Relaxed structures: P-43m Cu3NbSe4(100) on P-43m Cu3VSe4(100)

2 cells of Cu3NbSe4(100) on 2 of Cu3VSe4(100), with [011] along [011]; the film is strained by −1.4% and −1.4% in the plane and +0.8% along its normal. The learned potential PET-MAD placed the film on the substrate, for up to three pairs of terminations. DFT then relaxed up to 6 Å on each side of the interface, with the rest of the substrate held and the rest of the film rigid, and the same atoms of each slab alone.

The interface (48 Cu, 8 Nb, 64 Se and 8 V atoms), relaxed in r2SCAN+rVV10:
128
Lattice="5.5464 5.5464 0 -5.5464 5.5464 0 0 0 57.6" pbc="T T F"
Cu 2.764 2.769 6.707
Se -1.466 4.08 7.8
Se 1.457 7.002 7.797
Se 1.376 1.379 7.854
Se -1.387 9.703 7.854
Cu -0.022 2.81 9.191
V 2.768 2.768 9.249
Cu -2.738 5.523 9.188
Cu 2.727 5.563 9.189
Cu 0.015 8.27 9.188
V 2.77 8.315 9.163
Se 4.125 6.958 10.544
Se 1.412 9.669 10.543
Se 1.412 4.126 10.566
Se -1.422 6.956 10.565
Cu -2.773 2.773 11.971
Cu 2.773 2.773 11.971
Se 1.415 1.415 13.387
Se -1.415 4.131 13.387
Se 4.131 4.131 13.387
Se 1.415 6.962 13.387
V -2.773 2.773 14.745
Cu 0 2.773 14.745
V 2.773 2.773 14.745
Cu -2.773 5.546 14.745
Cu 2.773 5.546 14.745
Cu 0 8.32 14.745
Se -1.415 1.415 16.102
Se -4.131 4.131 16.102
Se 1.415 4.131 16.102
Se -1.415 6.962 16.102
Cu -2.773 2.773 17.518
Cu 2.773 2.773 17.518
Se 1.415 1.415 18.933
Se -1.415 4.131 18.933
Se 4.131 4.131 18.933
Se 1.415 6.962 18.933
V -2.773 2.773 20.291
Cu 0 2.773 20.291
V 2.773 2.773 20.291
Cu -2.773 5.546 20.291
Cu 2.773 5.546 20.291
Cu 0 8.32 20.291
Se -1.415 1.415 21.649
Se -4.131 4.131 21.649
Se 1.415 4.131 21.649
Se -1.415 6.962 21.649
Cu -2.771 2.775 23.059
Cu 2.776 2.775 23.059
Se -1.406 4.128 24.469
Se -4.123 6.958 24.471
Se 1.424 6.957 24.471
Se -1.406 9.675 24.47
V -2.762 2.769 25.824
Cu 0.011 2.772 25.826
Cu -2.764 5.542 25.826
Cu 2.783 5.542 25.826
V -2.763 8.315 25.824
Cu 0.011 8.318 25.826
Se -1.404 1.412 27.179
Se -4.118 4.125 27.184
Se 1.429 4.124 27.184
Se -1.405 6.958 27.179
Cu -2.757 2.768 28.593
Cu -2.757 8.313 28.593
Se -1.34 4.173 29.982
Se -4.162 6.897 29.983
Se 1.385 6.898 29.982
Se -1.34 9.719 29.982
Nb -2.749 2.761 31.407
Cu 0.024 2.762 31.409
Cu -2.751 5.534 31.411
Cu 2.796 5.534 31.409
Nb -2.749 8.307 31.406
Cu 0.024 8.308 31.409
Se -1.34 1.352 32.834
Se -4.158 4.167 32.837
Se 1.389 4.168 32.836
Se -1.34 6.898 32.834
Cu -2.746 2.76 34.226
Cu -2.746 8.307 34.226
Se -1.348 4.169 35.62
Se -4.143 6.894 35.62
Se 1.404 6.894 35.62
Se -1.347 9.716 35.62
Cu 0.03 2.759 37.043
Cu 0.03 8.305 37.043
Nb -2.743 2.756 37.051
Cu -2.749 5.529 37.062
Cu 2.797 5.529 37.062
Nb -2.743 8.303 37.051
Se -1.335 1.355 38.482
Se 1.39 4.154 38.482
Se -1.335 6.901 38.482
Se 1.39 9.701 38.482
Cu -2.745 2.756 39.883
Cu -2.745 8.303 39.883
Se -1.348 4.169 41.286
Se -4.143 6.894 41.285
Se 1.404 6.894 41.285
Se -1.347 9.716 41.286
Nb -2.743 2.756 42.717
Cu 0.03 2.759 42.708
Cu -2.749 5.529 42.727
Cu 2.797 5.529 42.727
Nb -2.743 8.303 42.717
Cu 0.03 8.305 42.708
Se -1.335 1.355 44.147
Se 1.39 4.154 44.147
Se -1.335 6.901 44.147
Se 1.39 9.701 44.147
Cu -2.745 2.756 45.548
Cu -2.745 8.303 45.548
Se -1.334 4.165 46.905
Se 1.398 6.891 46.909
Se -4.136 6.903 46.974
Se -1.346 9.697 46.97
Nb -2.738 2.753 48.306
Cu 0.046 2.807 48.355
Cu -2.692 5.537 48.363
Cu 2.76 5.517 48.362
Nb -2.738 8.299 48.443
Cu 0.023 8.258 48.355
Se -1.309 1.324 49.773
Se -4.17 4.184 49.769
Se 1.394 4.164 49.804
Se -1.322 6.883 49.8
Cu -2.747 2.748 50.902

The strained slab of P-43m Cu3NbSe4(100) alone (24 Cu, 8 Nb and 32 Se atoms), relaxed in r2SCAN+rVV10:
64
Lattice="5.5464 5.5464 0 -5.5464 5.5464 0 0 0 35.84" pbc="T T F"
Cu -2.741 8.297 6.91
Se -1.319 4.166 7.999
Se -4.164 6.867 8.033
Se 1.39 6.877 7.998
Se -1.312 9.723 8.032
Nb -2.738 2.748 9.351
Cu 0.031 2.805 9.445
Cu -2.679 5.516 9.446
Cu 2.748 5.527 9.446
Cu 0.04 8.237 9.444
Nb -2.737 8.295 9.507
Se -1.336 1.346 10.825
Se -4.14 4.15 10.824
Se 1.394 4.161 10.907
Se -1.322 6.882 10.905
Cu -2.735 2.751 12.226
Cu -2.734 8.297 12.278
Se -1.336 4.161 13.649
Se -4.131 6.886 13.648
Se 1.415 6.886 13.648
Se -1.336 9.708 13.649
Nb -2.732 2.748 15.079
Cu 0.041 2.751 15.071
Cu -2.737 5.521 15.09
Cu 2.809 5.521 15.09
Nb -2.732 8.294 15.079
Cu 0.041 8.297 15.071
Se -1.324 1.347 16.51
Se -4.145 4.146 16.51
Se 1.402 4.146 16.51
Se -1.324 6.893 16.51
Cu -2.733 2.748 17.911
Cu -2.733 8.295 17.911
Se -1.336 4.161 19.314
Se -4.131 6.886 19.314
Se 1.415 6.886 19.314
Se -1.336 9.708 19.314
Nb -2.732 2.748 20.745
Cu 0.041 2.751 20.736
Nb -2.732 8.294 20.745
Cu 0.041 8.297 20.736
Cu -2.737 5.521 20.755
Cu 2.809 5.521 20.755
Se -1.324 1.347 22.175
Se -4.145 4.146 22.175
Se 1.402 4.146 22.175
Se -1.324 6.893 22.175
Cu -2.733 2.748 23.576
Cu -2.733 8.295 23.576
Se -1.323 4.157 24.933
Se 1.41 6.883 24.937
Se -4.125 6.895 25.002
Se -1.335 9.69 24.998
Nb -2.726 2.745 26.334
Cu 0.057 2.799 26.383
Cu -2.681 5.529 26.391
Cu 2.771 5.509 26.391
Cu 0.034 8.25 26.383
Nb -2.727 8.291 26.471
Se -1.297 1.316 27.801
Se -4.158 4.176 27.797
Se 1.406 4.156 27.832
Se -1.31 6.875 27.828
Cu -2.735 2.74 28.93
